Relaxed surfaces of Sc3InS (Pnma)

Miller indices refer to the conventional cell with roughly a = 7.4 Å, b = 9.5 Å, c = 6.1 Å. A slab's termination, or an adsorbate's site, needn't be the most stable one. Unless it was free, the lattice is the bulk crystal's, which may come from another functional.

A (201) slab (12 In, 12 S and 36 Sc atoms), relaxed in RPBE with the first 22 atoms held:
60
Lattice="9.8234 0 0 0 14.5919 0 0 0 24.1649" pbc="T T F"
In 7.368 2.577 10.405
Sc 7.368 8.48 10.605
S 0 9.142 10.841
S 4.912 9.142 10.841
Sc 2.456 9.805 11.076
In 2.456 1.116 11.276
In 7.368 11.892 11.568
Sc 0.395 13.436 11.768
Sc 4.517 13.436 11.768
Sc 2.456 4.05 11.963
Sc 0.395 7.107 12.326
Sc 4.517 7.107 12.326
S 0 4.586 12.418
S 4.912 4.586 12.418
Sc 5.306 2.064 12.51
Sc 9.429 2.064 12.51
Sc 7.368 5.122 12.873
Sc 5.306 10.328 13.068
Sc 9.429 10.328 13.068
In 2.456 11.872 13.268
In 7.368 8.056 13.56
Sc 7.368 13.959 13.76
S 0.116 3.396 7.593
S 4.796 3.396 7.593
Sc 7.368 3.566 7.668
In 2.456 10.243 8.086
Sc 2.456 3.724 8.502
In 7.368 6.509 8.473
Sc 0.437 7.969 8.672
Sc 4.475 7.969 8.672
S 5.017 13.64 9.003
S 9.718 13.64 9.003
Sc 0.213 1.528 9.349
Sc 4.699 1.528 9.349
Sc 2.456 13.116 9.29
Sc 5.24 11.16 9.419
Sc 9.495 11.16 9.419
Sc 5.268 4.801 9.898
Sc 9.467 4.801 9.898
In 2.456 6.298 10.026
Sc 7.368 14.258 10.069
S 4.914 0.026 13.975
S 9.822 0.026 13.975
Sc 2.456 0.685 14.201
Sc 2.456 9.329 14.586
In 7.368 2.944 14.887
Sc 0.422 4.145 14.874
Sc 4.49 4.145 14.874
In 2.456 6.355 14.857
Sc 5.197 7.631 15.406
Sc 9.538 7.631 15.406
Sc 0.334 12.584 15.408
Sc 4.578 12.584 15.408
Sc 7.368 10.689 15.497
S 0.117 10.069 15.801
S 4.795 10.069 15.801
Sc 5.384 1.181 16.155
Sc 9.351 1.181 16.155
In 2.456 2.537 16.546
In 7.368 13.469 16.743

A (201) slab (12 In, 12 S and 36 Sc atoms), relaxed in RPBE with the first 37 atoms held:
60
Lattice="9.8234 0 0 0 14.5919 0 0 0 24.1649" pbc="T T F"
In 7.368 13.469 6.172
In 2.456 2.537 6.368
Sc 5.384 1.181 6.76
Sc 9.351 1.181 6.76
S 0.117 10.069 7.114
S 4.795 10.069 7.114
Sc 7.368 10.689 7.418
Sc 5.197 7.631 7.509
Sc 9.538 7.631 7.509
Sc 0.334 12.584 7.507
Sc 4.578 12.584 7.507
In 7.368 2.944 8.028
Sc 0.422 4.145 8.041
Sc 4.49 4.145 8.041
In 2.456 6.355 8.058
Sc 2.456 9.329 8.329
Sc 2.456 0.685 8.714
S 4.914 0.026 8.94
S 9.822 0.026 8.94
Sc 7.368 13.959 9.155
In 7.368 8.056 9.355
In 2.456 11.872 9.647
Sc 5.306 10.328 9.847
Sc 9.429 10.328 9.847
Sc 7.368 5.122 10.042
Sc 5.306 2.064 10.404
Sc 9.429 2.064 10.404
S 0 4.586 10.497
S 4.912 4.586 10.497
Sc 0.395 7.107 10.589
Sc 4.517 7.107 10.589
Sc 2.456 4.05 10.952
Sc 0.395 13.436 11.147
Sc 4.517 13.436 11.147
In 7.368 11.892 11.347
In 2.456 1.116 11.639
Sc 2.456 9.805 11.839
S 0.016 9.151 12.052
S 4.895 9.151 12.052
Sc 7.368 8.683 12.272
In 7.368 2.684 12.497
Sc 7.368 14.326 12.772
In 2.456 6.313 12.891
Sc 5.231 4.812 13.016
Sc 9.504 4.812 13.016
Sc 5.219 11.177 13.488
Sc 9.516 11.177 13.488
Sc 0.203 1.552 13.566
Sc 4.708 1.552 13.566
Sc 2.456 13.147 13.635
S 5.031 13.664 13.896
S 9.704 13.664 13.896
Sc 0.423 7.994 14.23
Sc 4.489 7.994 14.23
In 7.368 6.566 14.305
Sc 2.456 3.727 14.419
In 2.456 10.26 14.825
Sc 7.368 3.649 15.235
S 0.111 3.427 15.326
S 4.801 3.427 15.326

A (201) slab with N added as an adsorbate (12 In, 1 N, 12 S and 36 Sc atoms), relaxed in RPBE with the first 37 atoms held:
61
Lattice="9.8234 0 0 0 14.5919 0 0 0 24.1649" pbc="T T F"
In 7.368 13.469 6.172
In 2.456 2.537 6.368
Sc 5.384 1.181 6.76
Sc 9.351 1.181 6.76
S 0.117 10.069 7.114
S 4.795 10.069 7.114
Sc 7.368 10.689 7.418
Sc 5.197 7.631 7.509
Sc 9.538 7.631 7.509
Sc 0.334 12.584 7.507
Sc 4.578 12.584 7.507
In 7.368 2.944 8.028
Sc 0.422 4.145 8.041
Sc 4.49 4.145 8.041
In 2.456 6.355 8.058
Sc 2.456 9.329 8.329
Sc 2.456 0.685 8.714
S 4.914 0.026 8.94
S 9.822 0.026 8.94
Sc 7.368 13.959 9.155
In 7.368 8.056 9.355
In 2.456 11.872 9.647
Sc 5.306 10.328 9.847
Sc 9.429 10.328 9.847
Sc 7.368 5.122 10.042
Sc 5.306 2.064 10.404
Sc 9.429 2.064 10.404
S 0 4.586 10.497
S 4.912 4.586 10.497
Sc 0.395 7.107 10.589
Sc 4.517 7.107 10.589
Sc 2.456 4.05 10.952
Sc 0.395 13.436 11.147
Sc 4.517 13.436 11.147
In 7.368 11.892 11.347
In 2.456 1.116 11.639
Sc 2.456 9.805 11.839
S 0.02 9.166 12.038
S 4.892 9.166 12.038
Sc 7.368 8.761 12.26
In 7.368 2.707 12.519
Sc 7.368 14.375 12.729
In 2.456 6.277 12.947
Sc 5.184 4.787 13.036
Sc 9.551 4.787 13.036
Sc 5.193 11.196 13.48
Sc 9.542 11.196 13.48
Sc 0.299 1.537 13.741
Sc 4.612 1.537 13.741
Sc 2.456 13.738 13.943
S 5.089 13.678 13.887
S 9.646 13.678 13.887
N 2.456 1.324 14.156
In 7.368 6.589 14.208
Sc 0.435 8.043 14.215
Sc 4.477 8.043 14.215
Sc 2.456 3.406 14.576
In 2.456 10.395 14.806
Sc 7.368 3.73 15.238
S 0.063 3.532 15.398
S 4.848 3.532 15.398

A (201) slab with N added as an adsorbate (12 In, 1 N, 12 S and 36 Sc atoms), relaxed in RPBE with the first 39 atoms held:
61
Lattice="9.8234 0 0 0 14.5919 0 0 0 24.1649" pbc="T T F"
S 0.116 3.396 6.343
S 4.796 3.396 6.343
Sc 7.368 3.566 6.418
In 2.456 10.243 6.836
In 7.368 6.509 7.223
Sc 2.456 3.724 7.252
Sc 0.437 7.969 7.422
Sc 4.475 7.969 7.422
S 5.017 13.64 7.753
S 9.718 13.64 7.753
Sc 2.456 13.116 8.04
Sc 0.213 1.528 8.099
Sc 4.699 1.528 8.099
Sc 5.24 11.16 8.169
Sc 9.495 11.16 8.169
Sc 5.268 4.801 8.648
Sc 9.467 4.801 8.648
In 2.456 6.298 8.776
Sc 7.368 14.258 8.819
In 7.368 2.577 9.155
Sc 7.368 8.48 9.355
S 0 9.142 9.591
S 4.912 9.142 9.591
Sc 2.456 9.805 9.826
In 2.456 1.116 10.026
In 7.368 11.892 10.318
Sc 0.395 13.436 10.518
Sc 4.517 13.436 10.518
Sc 2.456 4.05 10.713
Sc 0.395 7.107 11.076
Sc 4.517 7.107 11.076
S 0 4.586 11.168
S 4.912 4.586 11.168
Sc 5.306 2.064 11.26
Sc 9.429 2.064 11.26
Sc 7.368 5.122 11.623
Sc 5.306 10.328 11.818
Sc 9.429 10.328 11.818
In 2.456 11.872 12.018
In 7.368 8.055 12.152
Sc 7.367 13.752 12.571
S 4.94 0.001 12.724
S 9.795 0 12.723
Sc 2.455 0.691 12.946
Sc 2.455 9.271 13.329
In 2.457 6.328 13.534
Sc 0.538 4.041 13.628
Sc 4.375 4.042 13.628
In 7.368 3.024 13.719
Sc 0.361 12.538 14.151
Sc 4.551 12.539 14.15
Sc 5.633 7.591 14.463
Sc 9.102 7.591 14.464
S 0.182 9.997 14.484
S 4.729 9.997 14.485
Sc 7.367 10.182 14.761
Sc 5.45 1.111 14.904
Sc 9.285 1.111 14.904
N 7.367 8.168 15.242
In 2.456 2.322 15.412
In 7.367 13.277 15.513

A (201) slab (12 In, 12 S and 36 Sc atoms), relaxed in RPBE with the first 39 atoms held:
60
Lattice="9.8234 0 0 0 14.5919 0 0 0 24.1649" pbc="T T F"
S 0.116 3.396 6.343
S 4.796 3.396 6.343
Sc 7.368 3.566 6.418
In 2.456 10.243 6.836
In 7.368 6.509 7.223
Sc 2.456 3.724 7.252
Sc 0.437 7.969 7.422
Sc 4.475 7.969 7.422
S 5.017 13.64 7.753
S 9.718 13.64 7.753
Sc 2.456 13.116 8.04
Sc 0.213 1.528 8.099
Sc 4.699 1.528 8.099
Sc 5.24 11.16 8.169
Sc 9.495 11.16 8.169
Sc 5.268 4.801 8.648
Sc 9.467 4.801 8.648
In 2.456 6.298 8.776
Sc 7.368 14.258 8.819
In 7.368 2.577 9.155
Sc 7.368 8.48 9.355
S 0 9.142 9.591
S 4.912 9.142 9.591
Sc 2.456 9.805 9.826
In 2.456 1.116 10.026
In 7.368 11.892 10.318
Sc 0.395 13.436 10.518
Sc 4.517 13.436 10.518
Sc 2.456 4.05 10.713
Sc 0.395 7.107 11.076
Sc 4.517 7.107 11.076
S 0 4.586 11.168
S 4.912 4.586 11.168
Sc 5.306 2.064 11.26
Sc 9.429 2.064 11.26
Sc 7.368 5.122 11.623
Sc 5.306 10.328 11.818
Sc 9.429 10.328 11.818
In 2.456 11.872 12.018
In 7.367 8.067 12.304
Sc 7.367 13.658 12.624
S 4.958 0.002 12.729
S 9.777 0.002 12.729
Sc 2.456 0.649 12.937
Sc 2.456 9.323 13.341
Sc 0.483 4.098 13.624
Sc 4.429 4.098 13.624
In 2.456 6.355 13.574
In 7.367 3.05 13.721
Sc 5.21 7.588 14.153
Sc 9.525 7.588 14.153
Sc 0.353 12.548 14.173
Sc 4.559 12.548 14.173
Sc 7.368 10.638 14.298
S 0.126 10.028 14.554
S 4.786 10.028 14.554
Sc 5.435 1.153 14.904
Sc 9.3 1.153 14.904
In 2.456 2.378 15.34
In 7.368 13.422 15.58
